Relaxed surfaces of Co3Fe5Ni2 (P4/mmm)

Miller indices refer to the conventional cell with roughly a = 2.9 Å, c = 14.0 Å. A slab's termination, or an adsorbate's site, needn't be the most stable one. Unless it was free, the lattice is the bulk crystal's, which may come from another functional.

A (110) slab (18 Co, 30 Fe and 12 Ni atoms, net moment 131.9 μB), relaxed in r2SCAN with the first 20 atoms held:
60
Lattice="4.0642 0 0 0 13.8581 0 0 0 24.3006" pbc="T T F"
Co 2.032 0 11.134
Fe 0 1.397 11.134
Co 2.032 2.812 11.134
Fe 0 4.18 11.134
Ni 2.032 5.579 11.134
Fe 0 6.929 11.134
Ni 2.032 8.279 11.134
Fe 0 9.678 11.134
Co 2.032 11.046 11.134
Fe 0 12.461 11.134
Co 0 0 13.166
Fe 2.032 1.397 13.166
Co 0 2.812 13.166
Fe 2.032 4.18 13.166
Ni 0 5.579 13.166
Fe 2.032 6.929 13.166
Ni 0 8.279 13.166
Fe 2.032 9.678 13.166
Co 0 11.046 13.166
Fe 2.032 12.461 13.166
Fe 0 6.929 6.891
Fe 0 4.121 7.004
Fe 0 9.737 7.004
Fe 0 1.396 7.105
Fe 0 12.462 7.105
Co 2.032 0 7.211
Co 2.032 2.801 7.213
Ni 2.032 5.579 7.196
Ni 2.032 8.279 7.196
Co 2.032 11.057 7.213
Ni 0 5.603 8.96
Ni 0 8.256 8.96
Co 0 0 9.128
Fe 2.032 1.394 9.113
Co 0 2.82 9.117
Fe 2.032 4.17 9.108
Fe 2.032 6.929 9.125
Fe 2.032 9.689 9.108
Co 0 11.038 9.117
Fe 2.032 12.464 9.113
Co 2.032 0 15.172
Fe 0 1.394 15.188
Co 2.032 2.82 15.184
Fe 0 4.17 15.192
Fe 0 6.929 15.176
Fe 0 9.689 15.192
Co 2.032 11.038 15.184
Fe 0 12.464 15.188
Ni 2.032 5.603 15.34
Ni 2.032 8.256 15.34
Co 0 0 17.09
Co 0 2.801 17.087
Ni 0 5.579 17.105
Ni 0 8.279 17.105
Co 0 11.057 17.087
Fe 2.032 1.396 17.196
Fe 2.032 12.462 17.196
Fe 2.032 4.121 17.297
Fe 2.032 9.737 17.297
Fe 2.032 6.929 17.41

A (105) slab (18 Co, 30 Fe and 12 Ni atoms, net moment 133 μB), relaxed in r2SCAN with the first 20 atoms held:
60
Lattice="2.8738 0 0 0 19.963 0 0 0 24.1726" pbc="T T F"
Fe 1.437 1.547 11.072
Co 0 3.531 11.06
Fe 1.437 5.547 11.08
Co 0 7.552 11.089
Fe 1.437 9.556 11.097
Co 0 11.572 11.118
Fe 1.437 13.556 11.105
Ni 0 15.562 11.115
Fe 1.437 17.533 11.089
Ni 0 19.504 11.063
Co 0 1.463 13.055
Fe 1.437 3.479 13.075
Co 0 5.483 13.084
Fe 1.437 7.487 13.092
Co 0 9.503 13.113
Fe 1.437 11.488 13.1
Ni 0 13.493 13.11
Fe 1.437 15.465 13.084
Ni 0 17.436 13.058
Fe 1.437 19.441 13.067
Fe 1.437 1.658 6.93
Fe 1.437 5.658 7.028
Fe 1.437 17.63 7.002
Fe 1.437 9.637 7.107
Fe 1.437 13.645 7.128
Ni 0 3.638 7.188
Co 0 7.627 7.189
Co 0 11.641 7.208
Co 0 15.668 7.241
Ni 0 19.648 7.224
Ni 0 1.699 8.945
Ni 0 17.707 9.041
Fe 1.437 3.646 9.083
Co 0 5.605 9.067
Fe 1.437 7.608 9.081
Co 0 9.61 9.111
Fe 1.437 11.613 9.099
Co 0 13.638 9.141
Fe 1.437 15.644 9.1
Fe 1.437 19.676 9.107
Co 0 19.359 15.032
Fe 1.437 1.422 15.074
Co 0 3.425 15.062
Fe 1.437 5.427 15.092
Co 0 7.429 15.106
Fe 1.437 9.389 15.09
Fe 1.437 13.322 15.066
Ni 0 15.291 15.132
Fe 1.437 17.353 15.073
Ni 0 11.336 15.228
Ni 0 13.35 16.949
Co 0 17.33 16.931
Co 0 1.394 16.964
Co 0 5.408 16.983
Ni 0 9.397 16.985
Fe 1.437 19.353 17.044
Fe 1.437 3.398 17.065
Fe 1.437 7.376 17.145
Fe 1.437 11.377 17.243
Fe 1.437 15.367 17.17

A (001) slab (3 Co, 5 Fe and 2 Ni atoms, net moment 22.3 μB), relaxed in r2SCAN with the first 4 atoms held:
10
Lattice="2.8738 0 0 0 2.8738 0 0 0 26.6483" pbc="T T F"
Co 0 0 11.187
Fe 1.437 1.437 12.602
Co 0 0 13.999
Fe 1.437 1.437 15.396
Fe 1.437 1.437 7.223
Ni 0 0 8.428
Fe 1.437 1.437 9.822
Co 0 0 16.791
Fe 1.437 1.437 18.22
Ni 0 0 19.456

A (111) slab (18 Co, 30 Fe and 12 Ni atoms, net moment 132.3 μB), relaxed in r2SCAN with the first 22 atoms held:
60
Lattice="4.0642 0 0 2.0321 14.0063 0 0 0 26.0007" pbc="T T F"
Fe 2.032 3.546 10.888
Ni 4.064 4.931 11.091
Fe 2.032 6.266 11.287
Ni 4.064 7.602 11.483
Fe 2.032 8.986 11.686
Co 4.064 10.34 11.884
Fe 2.032 11.739 12.09
Co 4.064 13.122 12.292
Fe 4.064 0.498 12.495
Co 2.032 1.897 12.7
Fe 4.064 3.252 12.899
Ni 2.032 4.636 13.102
Fe 4.064 5.971 13.298
Ni 2.032 7.307 13.494
Fe 4.064 8.691 13.696
Co 2.032 10.045 13.895
Fe 4.064 11.444 14.1
Co 2.032 12.827 14.303
Fe 2.032 0.203 14.506
Co 4.064 1.603 14.711
Fe 2.032 2.957 14.909
Ni 4.064 4.341 15.112
Fe 2.032 6.924 7.193
Ni 4.064 5.658 7.281
Ni 4.064 8.239 7.594
Fe 2.032 9.67 7.613
Co 4.064 10.939 8.015
Fe 2.032 12.335 8.106
Co 4.064 13.694 8.408
Fe 4.064 1.072 8.508
Co 2.032 2.451 8.804
Fe 4.064 3.754 8.82
Ni 2.032 5.183 8.994
Fe 4.064 6.557 9.3
Ni 2.032 7.923 9.367
Fe 4.064 9.308 9.696
Co 2.032 10.636 9.893
Fe 4.064 12.044 10.095
Co 2.032 13.417 10.31
Fe 2.032 0.794 10.493
Co 4.064 2.192 10.713
Fe 2.032 5.707 15.285
Ni 4.064 6.968 15.673
Fe 2.032 8.403 15.701
Co 4.064 9.742 15.89
Fe 2.032 11.148 16.093
Co 4.064 12.529 16.278
Fe 2.032 13.918 16.491
Co 2.032 1.315 16.684
Fe 4.064 2.71 17.048
Ni 2.032 4.086 17.03
Ni 2.032 6.743 17.408
Fe 4.064 5.378 17.493
Fe 4.064 8.158 17.803
Co 2.032 9.484 17.776
Fe 4.064 10.853 18.084
Co 2.032 12.242 18.172
Fe 4.064 13.591 18.468
Co 4.064 0.966 18.574
Fe 2.032 2.286 18.808
